Relaxed structures from a DFT study of Sn on Si's site at the C core of the basal 30° Shockley partial in SiC (P63mc)

They can include metastable forms and reference structures, such as a clean host or a free molecule. Learned potentials proposed many of the starting structures, and made any amorphous part.

The defect in the dipole's cell (C448Si447Sn, charge +2), relaxed in r2SCAN:
896
Lattice="19.1785 -20.1684 -0.681 18.2296 20.1684 0.7312 0 0 12.3107" pbc="T T T"
C 20.712 -0.314 0.032
Si 17.15 0.311 0.045
Si 20.816 -2.204 0.148
C 15.397 -0.33 0.103
Sn 11.892 0.299 0.148
C 17.266 -17.957 0.177
Si 20.833 -17.332 0.186
C 20.884 -15.442 0.243
Si 19.105 -4.732 0.237
C 19.056 -2.836 0.17
C 24.433 -2.802 0.2
Si 15.493 -2.222 0.204
Si 26.204 -2.15 0.219
C 15.551 -15.434 0.276
Si 19.114 -14.808 0.253
C 19.139 -12.914 0.287
C 24.499 -12.925 0.311
Si 15.587 -12.286 0.322
Si 20.925 -12.29 0.289
C 15.593 -10.405 0.325
C 20.932 -10.398 0.303
Si 17.371 -9.772 0.303
Si 22.713 -9.765 0.324
C 17.364 -7.88 0.288
C 22.707 -7.862 0.321
Si 15.584 -7.263 0.302
Si 20.918 -7.247 0.288
C 15.565 -5.378 0.278
C 20.899 -5.355 0.25
Si 13.783 -4.76 0.316
Si 24.471 -4.704 0.286
C 13.743 -2.864 0.284
Si 10.225 -2.349 0.328
C 13.805 -12.903 0.362
C 10.257 -10.392 0.429
C 26.287 -10.4 0.384
Si 12.037 -9.773 0.377
Si 28.07 -9.769 0.448
C 12.033 -7.895 0.359
Si 10.252 -7.287 0.419
Si 26.284 -7.219 0.393
C 10.247 -5.417 0.423
C 26.28 -5.302 0.363
C 28.067 -7.853 0.472
Si 8.469 -4.797 0.496
Si 29.895 -4.703 0.532
C 8.466 -2.929 0.535
C 31.671 -5.346 0.586
C 29.935 -2.796 0.583
Si 4.993 -2.222 0.644
Si 8.618 0.242 0.564
C 3.213 -2.845 0.658
Si 31.753 -2.193 0.671
C 5.063 -0.328 0.741
C 31.874 -0.295 0.81
Si 3.317 0.313 0.769
Si 35.419 0.323 0.819
Si 30.149 0.355 0.881
C 3.419 2.203 0.865
Si 7.042 2.789 0.929
Si 33.745 2.85 0.946
C 8.84 2.114 0.974
C 30.201 2.247 1.011
C 7.085 4.689 0.99
Si 5.299 5.339 0.96
Si 7.108 7.863 1.039
Si 28.486 2.984 1.141
Si 10.694 5.314 1.12
Si 32.022 5.382 1.062
C 10.689 7.225 1.121
C 28.489 4.83 1.163
Si 26.709 5.43 1.247
C 26.708 7.299 1.236
Si 12.473 7.86 1.206
Si 28.487 7.909 1.174
C 12.465 9.761 1.213
Si 24.924 10.401 1.23
C 24.927 12.278 1.225
Si 12.473 12.922 1.242
C 25.001 2.255 1.334
C 12.507 4.731 1.273
C 23.183 4.754 1.333
Si 16.076 5.352 1.331
C 16.053 7.249 1.285
C 21.384 7.266 1.314
Si 17.827 7.879 1.307
Si 23.15 7.901 1.29
C 17.818 9.768 1.292
C 23.148 9.777 1.268
Si 14.249 10.393 1.259
Si 19.595 10.401 1.293
C 14.252 12.295 1.277
C 19.602 12.294 1.298
Si 17.827 12.917 1.305
Si 23.157 12.909 1.27
C 17.85 14.807 1.332
C 23.171 14.79 1.298
Si 16.08 15.438 1.329
Si 21.407 15.431 1.332
C 14.336 2.189 1.43
C 19.711 2.215 1.443
Si 17.917 2.838 1.437
Si 12.526 2.852 1.367
Si 23.219 2.872 1.388
C 17.867 4.727 1.365
Si 21.4 5.377 1.351
C 16.126 17.336 1.384
Si 17.92 17.964 1.405
Si 25.071 0.361 1.473
C 17.994 19.859 1.481
C 18.071 -0.323 1.593
C 23.353 -0.298 1.557
Si 19.813 0.321 1.555
C 19.926 -17.96 1.71
Si 18.167 -17.328 1.728
C 16.4 -2.849 1.744
C 21.735 -2.824 1.708
Si 18.154 -2.213 1.699
Si 23.5 -2.188 1.705
Si 14.5 0.29 1.657
C 18.213 -15.44 1.786
Si 16.449 -14.803 1.816
Si 21.791 -14.815 1.792
C 21.817 -12.916 1.825
Si 18.253 -12.29 1.831
Si 23.605 -12.295 1.848
C 18.26 -10.403 1.839
Si 20.039 -9.769 1.839
C 20.032 -7.873 1.828
Si 18.249 -7.255 1.821
C 18.229 -5.367 1.788
C 23.583 -5.336 1.826
Si 16.443 -4.743 1.8
Si 21.782 -4.722 1.783
C 27.207 -2.72 1.826
C 16.47 -12.914 1.851
Si 12.926 -12.271 1.913
C 12.928 -10.399 1.907
C 23.609 -10.396 1.869
Si 14.704 -9.772 1.867
Si 25.392 -9.763 1.914
C 14.696 -7.883 1.85
C 25.388 -7.848 1.921
Si 12.914 -7.268 1.886
Si 23.597 -7.235 1.864
C 12.897 -5.382 1.875
Si 11.113 -4.762 1.946
Si 27.191 -4.664 1.906
C 11.069 -2.833 1.949
Si 12.853 -2.279 1.854
C 12.787 -0.426 1.906
Si 9.364 -9.774 1.977
C 9.361 -7.902 1.964
Si 7.587 -7.279 2.025
Si 28.966 -7.229 2.028
C 7.594 -5.408 2.049
C 28.975 -5.317 2.041
Si 5.835 -4.751 2.103
Si 32.583 -4.725 2.147
Si 7.66 -2.265 2.114
Si 29.052 -2.168 2.123
C 5.87 -2.858 2.159
C 32.63 -2.824 2.208
Si 2.344 -2.209 2.208
C 7.819 -0.371 2.187
Si 34.433 -2.202 2.251
C 2.411 -0.314 2.285
C 34.521 -0.306 2.346
Si 0.662 0.319 2.305
Si 6.019 0.286 2.27
C 29.28 -0.292 2.418
Si 32.775 0.332 2.374
Si 27.647 0.555 2.361
C 6.121 2.174 2.437
Si 4.341 2.819 2.422
C 32.848 2.22 2.479
Si 31.108 2.873 2.546
C 4.391 4.713 2.482
Si 9.78 2.723 2.611
C 9.792 4.646 2.618
C 31.126 4.753 2.607
Si 7.999 5.309 2.553
C 8.008 7.223 2.581
C 27.625 2.372 2.707
Si 29.376 5.427 2.69
C 29.376 7.296 2.705
Si 9.791 7.853 2.651
C 9.786 9.76 2.677
Si 11.569 10.394 2.742
Si 25.854 2.932 2.833
C 25.829 4.794 2.806
Si 13.402 5.351 2.809
C 13.38 7.247 2.765
C 24.043 7.283 2.826
Si 15.157 7.873 2.812
Si 20.492 7.888 2.85
Si 25.815 7.908 2.782
C 15.145 9.765 2.805
C 20.485 9.771 2.831
C 25.815 9.776 2.762
Si 16.926 10.397 2.828
Si 22.26 10.405 2.812
C 11.569 12.304 2.766
C 16.931 12.294 2.839
C 22.266 12.29 2.811
Si 15.153 12.916 2.825
Si 20.494 12.916 2.837
C 11.612 2.13 2.891
C 22.365 2.23 2.949
C 15.194 4.718 2.873
C 20.53 4.736 2.902
Si 18.744 5.363 2.896
Si 24.051 5.404 2.853
C 18.722 7.256 2.853
C 15.176 14.81 2.853
C 20.513 14.802 2.866
Si 18.747 15.436 2.881
C 18.789 17.331 2.935
C 26.079 -0.245 3.044
C 17.044 2.206 2.986
Si 15.24 2.827 2.959
Si 20.576 2.85 2.966
C 20.721 -0.312 3.119
Si 17.176 0.31 3.116
Si 22.459 0.339 3.074
Si 20.821 -2.203 3.228
C 15.448 -0.34 3.172
C 17.268 -17.958 3.257
Si 20.835 -17.333 3.262
C 20.886 -15.443 3.32
Si 19.114 -14.809 3.33
C 20.9 -5.354 3.329
Si 19.107 -4.732 3.316
C 19.06 -2.835 3.251
C 24.455 -2.788 3.274
Si 15.506 -2.232 3.278
Si 26.238 -2.134 3.296
C 15.552 -15.435 3.355
C 13.805 -12.904 3.44
C 19.14 -12.914 3.365
C 24.499 -12.924 3.388
Si 15.588 -12.287 3.398
Si 20.926 -12.291 3.366
C 15.593 -10.406 3.4
C 20.932 -10.399 3.38
Si 17.371 -9.774 3.38
Si 22.714 -9.766 3.402
C 12.033 -7.896 3.436
C 17.366 -7.883 3.364
C 22.707 -7.862 3.399
Si 15.587 -7.267 3.38
Si 20.919 -7.247 3.366
C 15.572 -5.386 3.354
C 26.284 -5.3 3.437
Si 13.791 -4.777 3.4
Si 24.48 -4.697 3.361
C 13.764 -2.899 3.366
Si 11.822 0.247 3.368
C 10.256 -10.393 3.508
C 26.288 -10.403 3.46
Si 12.037 -9.775 3.453
Si 28.07 -9.77 3.525
C 28.067 -7.854 3.549
Si 10.253 -7.288 3.487
Si 26.285 -7.219 3.468
C 10.248 -5.419 3.494
Si 8.476 -4.792 3.584
Si 29.897 -4.711 3.611
C 8.476 -2.917 3.644
Si 10.234 -2.318 3.6
C 31.672 -5.349 3.664
C 3.215 -2.844 3.73
C 29.938 -2.808 3.668
Si 4.996 -2.222 3.714
Si 31.756 -2.195 3.753
C 5.076 -0.327 3.785
Si 3.324 0.312 3.826
Si 8.598 0.261 3.833
C 31.877 -0.297 3.903
Si 35.421 0.322 3.902
Si 30.153 0.361 3.938
C 3.424 2.201 3.94
Si 7.035 2.801 4.015
Si 33.746 2.849 4.025
Si 5.299 5.342 4.037
C 8.812 2.138 4.078
C 30.219 2.242 4.092
C 7.081 4.695 4.069
Si 32.024 5.38 4.14
Si 7.111 7.858 4.115
C 10.226 -0.506 4.174
Si 28.507 2.95 4.205
C 28.487 4.804 4.247
Si 10.7 5.297 4.192
C 10.691 7.214 4.196
C 12.506 4.691 4.329
Si 26.711 5.422 4.323
C 26.709 7.293 4.315
Si 12.473 7.858 4.284
Si 28.487 7.909 4.254
C 12.464 9.759 4.292
C 23.149 9.776 4.346
Si 14.249 10.391 4.337
Si 24.925 10.401 4.308
C 24.927 12.279 4.302
Si 12.474 12.92 4.319
Si 23.157 12.91 4.345
C 25.007 2.27 4.407
Si 12.541 2.797 4.427
C 17.868 4.726 4.444
C 23.185 4.756 4.409
Si 16.078 5.351 4.41
Si 21.401 5.378 4.428
C 16.054 7.248 4.363
C 21.385 7.266 4.392
Si 17.828 7.879 4.385
Si 23.152 7.9 4.366
C 17.818 9.767 4.37
Si 19.595 10.401 4.371
C 14.253 12.294 4.355
C 19.602 12.293 4.376
Si 17.827 12.916 4.383
C 17.85 14.806 4.411
C 23.171 14.791 4.372
Si 16.081 15.438 4.407
Si 21.408 15.432 4.408
Si 25.119 0.397 4.525
C 14.362 2.188 4.502
C 19.712 2.215 4.521
Si 17.917 2.837 4.516
Si 23.219 2.876 4.463
C 16.127 17.335 4.465
Si 17.921 17.963 4.485
C 23.401 -0.292 4.635
Si 19.815 0.321 4.638
C 17.996 19.859 4.564
C 18.069 -0.322 4.678
Si 14.553 0.293 4.688
C 19.93 -17.961 4.788
Si 18.169 -17.329 4.806
C 16.399 -2.849 4.826
C 21.749 -2.819 4.784
Si 18.155 -2.212 4.779
Si 23.518 -2.186 4.78
C 12.867 -0.374 4.805
C 18.214 -15.44 4.864
Si 16.45 -14.803 4.894
Si 21.789 -14.812 4.87
C 16.47 -12.913 4.929
C 21.816 -12.914 4.903
Si 18.254 -12.29 4.909
Si 23.606 -12.296 4.926
C 18.26 -10.403 4.917
C 23.61 -10.397 4.946
Si 14.708 -9.78 4.945
Si 20.039 -9.77 4.917
C 14.706 -7.899 4.928
C 20.032 -7.873 4.906
Si 18.248 -7.256 4.898
Si 23.599 -7.235 4.94
C 18.229 -5.367 4.866
C 23.588 -5.333 4.901
Si 16.443 -4.744 4.88
Si 21.787 -4.72 4.86
C 27.2 -2.732 4.909
Si 12.883 -2.271 4.902
Si 12.925 -12.274 4.99
C 12.927 -10.401 4.984
Si 25.393 -9.764 4.99
C 9.364 -7.894 5.042
C 25.389 -7.848 4.997
Si 12.93 -7.293 4.966
C 12.929 -5.43 4.954
Si 11.156 -4.841 5.021
Si 27.188 -4.674 4.983
C 11.172 -3.012 5.024
Si 9.364 -9.77 5.055
Si 7.587 -7.277 5.102
Si 28.965 -7.232 5.106
C 7.589 -5.406 5.125
C 28.973 -5.32 5.12
Si 5.827 -4.756 5.181
Si 32.583 -4.727 5.225
C 5.841 -2.87 5.238
Si 7.602 -2.252 5.196
Si 29.028 -2.185 5.187
C 32.629 -2.826 5.288
Si 2.352 -2.209 5.285
Si 34.433 -2.203 5.33
C 7.614 -0.358 5.286
C 2.431 -0.313 5.36
C 29.181 -0.277 5.427
C 34.518 -0.307 5.428
Si 0.672 0.318 5.383
Si 5.927 0.302 5.359
Si 32.776 0.333 5.45
C 6.099 2.188 5.517
Si 4.332 2.831 5.502
C 32.85 2.219 5.561
Si 31.114 2.875 5.623
C 4.386 4.72 5.56
Si 8.002 5.309 5.631
Si 27.622 0.541 5.747
Si 9.799 2.739 5.683
C 9.797 4.653 5.697
C 31.127 4.752 5.686
C 8.008 7.222 5.659
Si 9.793 7.848 5.727
C 27.603 2.336 5.776
Si 29.375 5.419 5.766
C 13.375 7.232 5.838
C 29.375 7.288 5.783
C 9.787 9.757 5.754
C 25.816 9.777 5.839
Si 11.569 10.393 5.82
C 11.569 12.304 5.844
C 10.245 -0.518 5.909
Si 25.829 2.937 5.919
C 25.828 4.792 5.886
Si 13.394 5.328 5.881
Si 24.048 5.405 5.931
C 18.723 7.257 5.931
C 24.044 7.282 5.904
Si 15.154 7.867 5.889
Si 20.492 7.888 5.928
Si 25.816 7.908 5.859
C 15.143 9.761 5.883
C 20.486 9.772 5.909
Si 16.925 10.395 5.906
Si 22.26 10.405 5.889
C 16.93 12.293 5.917
C 22.267 12.292 5.889
Si 15.153 12.915 5.903
Si 20.494 12.917 5.915
C 15.176 14.809 5.931
C 20.515 14.803 5.943
C 11.639 2.152 5.956
C 22.368 2.231 6.024
Si 15.238 2.823 6.037
Si 20.577 2.851 6.043
C 15.192 4.714 5.952
C 20.532 4.737 5.979
Si 18.745 5.364 5.974
Si 18.749 15.437 5.959
C 18.793 17.332 6.014
Si 22.474 0.342 6.147
C 17.041 2.205 6.067
C 20.735 -0.311 6.189
C 26.07 -0.262 6.169
Si 11.872 0.26 6.224
Si 17.159 0.31 6.202
C 17.267 -17.957 6.336
Si 20.834 -17.332 6.342
C 19.068 -2.835 6.326
Si 20.828 -2.202 6.303
C 15.414 -0.335 6.259
C 15.552 -15.435 6.433
C 20.885 -15.442 6.398
Si 19.115 -14.808 6.408
C 19.14 -12.914 6.442
Si 20.926 -12.291 6.444
C 17.364 -7.882 6.443
Si 20.92 -7.247 6.443
C 15.567 -5.382 6.434
C 20.903 -5.353 6.405
Si 19.11 -4.732 6.392
Si 24.477 -4.702 6.44
C 13.753 -2.874 6.444
C 24.453 -2.792 6.357
Si 15.501 -2.225 6.361
Si 26.236 -2.169 6.391
C 13.806 -12.905 6.518
C 24.501 -12.926 6.466
Si 15.588 -12.287 6.477
C 15.593 -10.406 6.48
C 20.933 -10.399 6.458
C 26.287 -10.403 6.537
Si 12.036 -9.777 6.532
Si 17.371 -9.774 6.458
Si 22.714 -9.765 6.478
C 12.031 -7.9 6.515
C 22.708 -7.861 6.475
Si 15.584 -7.266 6.458
Si 26.284 -7.222 6.546
C 26.282 -5.304 6.516
Si 13.786 -4.765 6.474
Si 10.251 -2.322 6.495
C 10.255 -10.395 6.584
Si 28.07 -9.771 6.602
C 28.067 -7.855 6.627
Si 10.252 -7.287 6.574
C 10.249 -5.418 6.578
C 31.668 -5.346 6.742
Si 8.478 -4.786 6.651
Si 29.892 -4.708 6.687
C 8.485 -2.908 6.689
C 29.926 -2.795 6.739
Si 8.662 0.247 6.742
C 3.215 -2.845 6.813
Si 4.995 -2.221 6.799
Si 31.747 -2.198 6.827
C 5.066 -0.328 6.893
Si 3.32 0.312 6.922
C 31.844 -0.297 6.967
Si 35.419 0.322 6.978
Si 30.129 0.377 7.021
C 3.421 2.202 7.02
C 8.845 2.115 7.139
Si 7.048 2.787 7.087
Si 33.746 2.85 7.104
C 7.088 4.686 7.146
Si 5.302 5.337 7.114
C 30.208 2.246 7.166
Si 32.024 5.38 7.219
Si 7.111 7.859 7.192
Si 28.5 2.946 7.302
C 28.478 4.794 7.322
Si 10.698 5.298 7.273
C 10.69 7.215 7.276
Si 28.485 7.907 7.33
C 12.499 4.687 7.412
Si 26.704 5.423 7.405
C 16.054 7.248 7.44
C 26.708 7.292 7.393
Si 12.472 7.858 7.358
Si 23.151 7.901 7.445
C 12.464 9.759 7.367
C 17.818 9.767 7.448
C 23.149 9.776 7.423
Si 14.248 10.392 7.414
Si 19.595 10.401 7.448
Si 24.924 10.401 7.385
C 14.251 12.295 7.432
C 24.927 12.279 7.379
Si 12.472 12.921 7.397
Si 23.157 12.91 7.424
C 25 2.268 7.492
Si 12.526 2.787 7.509
Si 23.211 2.877 7.544
C 17.869 4.727 7.52
C 23.183 4.756 7.488
Si 16.078 5.352 7.486
Si 21.399 5.379 7.507
C 21.384 7.266 7.47
Si 17.827 7.879 7.462
C 19.601 12.294 7.453
Si 17.826 12.916 7.46
C 17.849 14.806 7.488
C 23.171 14.791 7.453
Si 16.08 15.437 7.485
Si 21.408 15.432 7.487
C 16.126 17.334 7.543
Si 25.094 0.394 7.646
C 14.344 2.188 7.582
C 19.712 2.216 7.596
Si 17.918 2.839 7.592
Si 17.92 17.963 7.562
C 17.994 19.859 7.639
C 18.081 -0.323 7.741
C 23.385 -0.294 7.715
Si 19.818 0.322 7.706
C 12.668 -0.358 7.846
Si 14.46 0.294 7.763
C 19.926 -17.959 7.865
Si 18.168 -17.326 7.883
C 18.214 -15.439 7.941
Si 21.791 -14.815 7.946
C 18.232 -5.368 7.942
Si 21.785 -4.721 7.938
C 16.408 -2.852 7.895
C 21.744 -2.82 7.863
Si 18.16 -2.213 7.851
Si 23.511 -2.188 7.863
Si 16.45 -14.802 7.972
C 16.471 -12.913 8.007
C 21.817 -12.916 7.98
Si 18.254 -12.29 7.987
Si 23.605 -12.295 8.002
C 18.261 -10.403 7.995
C 23.609 -10.396 8.023
Si 14.703 -9.774 8.023
Si 20.04 -9.769 7.994
C 14.695 -7.886 8.005
C 20.033 -7.873 7.983
Si 12.913 -7.273 8.041
Si 18.25 -7.256 7.975
Si 23.598 -7.235 8.018
C 12.895 -5.391 8.025
C 23.586 -5.334 7.98
Si 16.447 -4.745 7.954
C 27.192 -2.741 7.994
Si 12.834 -2.243 7.968
Si 12.925 -12.275 8.067
C 12.926 -10.402 8.062
Si 9.363 -9.774 8.131
Si 25.392 -9.763 8.067
C 9.361 -7.902 8.118
C 25.388 -7.848 8.075
Si 11.115 -4.764 8.1
Si 27.185 -4.68 8.065
C 11.071 -2.84 8.106
Si 7.587 -7.276 8.178
Si 28.966 -7.231 8.184
C 7.595 -5.403 8.199
C 28.973 -5.317 8.198
Si 5.836 -4.75 8.258
Si 32.58 -4.724 8.303
C 5.87 -2.857 8.313
Si 7.66 -2.26 8.269
Si 29.017 -2.187 8.27
C 7.812 -0.366 8.339
C 32.623 -2.821 8.364
Si 2.343 -2.208 8.362
Si 34.429 -2.203 8.406
C 2.409 -0.313 8.436
Si 6.014 0.287 8.422
C 29.15 -0.272 8.503
C 34.505 -0.305 8.501
Si 0.661 0.32 8.459
Si 32.756 0.336 8.529
C 6.119 2.176 8.592
C 32.842 2.22 8.636
Si 4.34 2.82 8.577
C 4.391 4.714 8.636
Si 31.106 2.875 8.71
Si 7.998 5.311 8.71
C 8.007 7.225 8.737
Si 9.778 2.729 8.77
C 9.79 4.65 8.776
C 31.123 4.752 8.762
Si 29.371 5.417 8.847
Si 9.791 7.853 8.803
C 9.786 9.76 8.831
Si 27.604 0.542 8.911
C 27.593 2.337 8.865
Si 13.398 5.345 8.947
C 13.378 7.244 8.91
C 29.373 7.287 8.857
Si 25.815 7.908 8.937
C 25.814 9.776 8.916
Si 11.569 10.393 8.897
C 11.568 12.304 8.922
Si 25.82 2.937 9.01
C 15.192 4.716 9.025
C 25.824 4.793 8.967
Si 24.045 5.406 9.012
C 18.721 7.257 9.009
C 24.042 7.283 8.982
Si 15.156 7.872 8.965
Si 20.491 7.888 9.006
C 15.144 9.765 8.96
C 20.485 9.772 8.986
Si 16.925 10.397 8.983
Si 22.26 10.405 8.966
C 16.93 12.294 8.994
C 22.266 12.29 8.966
Si 15.152 12.916 8.98
Si 20.493 12.916 8.992
C 15.174 14.811 9.008
C 20.513 14.802 9.02
Si 18.747 15.436 9.036
C 11.608 2.136 9.05
C 17.042 2.206 9.139
C 22.359 2.231 9.102
Si 15.238 2.824 9.111
Si 20.572 2.851 9.121
C 20.528 4.737 9.058
Si 18.743 5.364 9.052
C 18.789 17.33 9.09
C 26.04 -0.267 9.241
Si 17.167 0.31 9.249
Si 22.45 0.339 9.228
C 15.435 -0.339 9.283
C 20.713 -0.312 9.264
C 17.266 -17.956 9.411
Si 20.834 -17.331 9.417
C 19.059 -2.835 9.405
C 24.446 -2.794 9.437
Si 15.501 -2.229 9.417
Si 20.819 -2.202 9.382
Si 11.796 0.242 9.432
C 15.551 -15.434 9.509
C 20.885 -15.441 9.475
Si 19.114 -14.808 9.486
C 19.14 -12.914 9.52
C 24.497 -12.921 9.543
Si 20.926 -12.29 9.521
C 20.932 -10.398 9.535
Si 17.371 -9.774 9.535
C 17.366 -7.883 9.519
Si 15.586 -7.267 9.534
Si 20.919 -7.247 9.521
C 15.571 -5.385 9.506
C 20.9 -5.354 9.483
Si 13.79 -4.773 9.538
Si 19.107 -4.732 9.471
Si 24.475 -4.703 9.52
C 13.759 -2.894 9.481
Si 26.227 -2.166 9.476
C 13.805 -12.904 9.594
Si 15.588 -12.286 9.553
C 15.593 -10.406 9.555
C 26.286 -10.399 9.614
Si 12.037 -9.775 9.608
Si 22.714 -9.766 9.556
C 12.033 -7.897 9.592
C 22.707 -7.862 9.553
Si 10.252 -7.289 9.642
Si 26.283 -7.222 9.625
C 10.246 -5.421 9.648
C 26.28 -5.305 9.596
C 10.256 -10.393 9.661
Si 28.07 -9.769 9.68
C 28.067 -7.853 9.705
Si 8.473 -4.794 9.739
Si 10.223 -2.326 9.745
C 31.667 -5.343 9.819
Si 29.89 -4.702 9.768
C 8.467 -2.923 9.799
C 29.919 -2.785 9.821
C 3.213 -2.845 9.884
Si 4.992 -2.221 9.867
Si 31.74 -2.193 9.906
C 5.062 -0.326 9.932
C 31.827 -0.292 10.047
Si 3.317 0.313 9.977
Si 8.575 0.264 9.981
Si 35.418 0.323 10.053
Si 30.1 0.381 10.142
C 3.421 2.203 10.094
C 8.805 2.146 10.234
C 30.196 2.253 10.247
Si 7.028 2.806 10.17
Si 33.744 2.851 10.181
C 7.076 4.701 10.225
Si 5.295 5.345 10.192
C 10.192 -0.522 10.299
Si 10.695 5.314 10.345
Si 32.023 5.381 10.296
Si 7.107 7.864 10.269
Si 28.479 2.951 10.403
C 28.479 4.804 10.397
C 10.689 7.225 10.351
Si 12.473 7.86 10.434
Si 28.485 7.91 10.406
C 12.465 9.761 10.445
C 12.507 4.722 10.472
Si 26.705 5.427 10.485
C 16.052 7.248 10.517
C 21.383 7.267 10.547
C 26.707 7.296 10.47
Si 17.826 7.879 10.54
Si 23.15 7.902 10.523
C 17.817 9.768 10.525
C 23.148 9.777 10.501
Si 14.249 10.393 10.492
Si 19.595 10.401 10.526
Si 24.924 10.402 10.462
C 14.251 12.297 10.51
C 19.602 12.294 10.531
C 24.927 12.279 10.455
Si 12.471 12.923 10.475
Si 17.827 12.917 10.538
Si 23.156 12.91 10.5
C 23.17 14.791 10.525
C 24.988 2.26 10.569
Si 12.535 2.841 10.562
Si 23.21 2.875 10.622
C 17.865 4.726 10.598
C 23.18 4.756 10.566
Si 16.074 5.35 10.564
Si 21.398 5.379 10.584
C 17.849 14.807 10.566
Si 16.08 15.438 10.562
Si 21.407 15.432 10.562
C 16.126 17.335 10.618
Si 17.92 17.964 10.639
Si 25.07 0.374 10.725
C 14.351 2.19 10.655
C 19.708 2.215 10.675
Si 17.914 2.836 10.67
C 17.993 19.86 10.716
C 12.908 -0.428 10.781
C 18.051 -0.321 10.824
C 23.352 -0.294 10.776
Si 14.558 0.29 10.802
Si 19.801 0.32 10.787
C 19.929 -17.96 10.942
C 21.735 -2.823 10.939
Si 18.146 -2.211 10.93
Si 23.498 -2.185 10.939
Si 18.169 -17.328 10.96
C 18.214 -15.44 11.018
Si 16.449 -14.802 11.05
Si 21.787 -14.81 11.025
C 18.226 -5.366 11.02
Si 16.438 -4.741 11.032
Si 21.782 -4.722 11.016
C 16.388 -2.845 10.975
Si 12.885 -2.287 11.019
C 16.47 -12.912 11.084
C 21.815 -12.913 11.059
Si 12.926 -12.271 11.144
Si 18.253 -12.289 11.065
Si 23.604 -12.294 11.082
C 12.928 -10.398 11.14
C 18.26 -10.403 11.073
C 23.609 -10.396 11.102
Si 14.709 -9.778 11.1
Si 20.039 -9.769 11.072
Si 25.392 -9.763 11.146
C 14.707 -7.897 11.083
C 20.031 -7.872 11.061
Si 12.931 -7.289 11.119
Si 18.247 -7.255 11.053
Si 23.597 -7.237 11.096
C 12.931 -5.424 11.103
C 23.583 -5.337 11.057
Si 27.187 -4.674 11.144
C 27.192 -2.738 11.069
Si 9.365 -9.77 11.21
C 9.364 -7.894 11.197
C 25.388 -7.848 11.154
Si 11.154 -4.843 11.172
C 11.169 -3.015 11.169
Si 7.585 -7.28 11.256
Si 28.966 -7.229 11.261
C 7.585 -5.412 11.278
C 28.973 -5.317 11.276
Si 5.824 -4.757 11.335
Si 7.592 -2.254 11.349
Si 32.582 -4.724 11.38
C 5.834 -2.872 11.391
C 32.627 -2.822 11.437
Si 2.351 -2.209 11.44
Si 29.015 -2.158 11.362
C 7.573 -0.357 11.424
Si 34.431 -2.202 11.481
C 2.429 -0.313 11.515
Si 0.67 0.318 11.536
Si 5.901 0.307 11.507
C 29.141 -0.256 11.628
C 34.511 -0.305 11.572
Si 32.766 0.337 11.602
C 6.09 2.192 11.671
C 32.843 2.222 11.711
Si 4.327 2.835 11.657
C 4.383 4.723 11.715
Si 9.771 2.793 11.833
Si 31.103 2.876 11.787
C 31.124 4.755 11.839
Si 7.99 5.329 11.786
C 8.001 7.236 11.814
C 27.585 2.376 11.937
C 9.777 4.692 11.851
Si 29.374 5.428 11.92
C 29.376 7.296 11.932
Si 9.79 7.855 11.882
C 9.786 9.762 11.909
C 10.107 -0.589 12.008
C 25.819 4.801 12.042
Si 13.395 5.343 12.034
C 13.375 7.242 11.992
Si 15.155 7.871 12.044
Si 25.814 7.911 12.015
C 15.144 9.764 12.038
C 25.815 9.779 11.993
Si 11.569 10.395 11.975
Si 22.26 10.406 12.044
C 11.569 12.305 11.999
C 22.267 12.292 12.044
C 11.609 2.364 12.101
Si 25.829 2.941 12.073
C 15.189 4.714 12.107
C 20.529 4.737 12.135
Si 18.743 5.363 12.129
Si 24.045 5.408 12.088
C 18.721 7.257 12.086
C 24.041 7.286 12.059
Si 20.491 7.888 12.083
C 20.485 9.772 12.064
Si 16.925 10.397 12.061
C 16.93 12.294 12.072
Si 15.153 12.916 12.058
Si 20.494 12.917 12.07
C 15.175 14.811 12.085
C 20.515 14.803 12.098
Si 18.749 15.437 12.114
C 25.947 -0.286 12.246
C 17.037 2.206 12.222
C 22.36 2.23 12.182
Si 15.232 2.821 12.192
Si 20.574 2.85 12.199
C 18.792 17.332 12.168
Si 22.449 0.337 12.3
Si 27.581 0.559 12.294
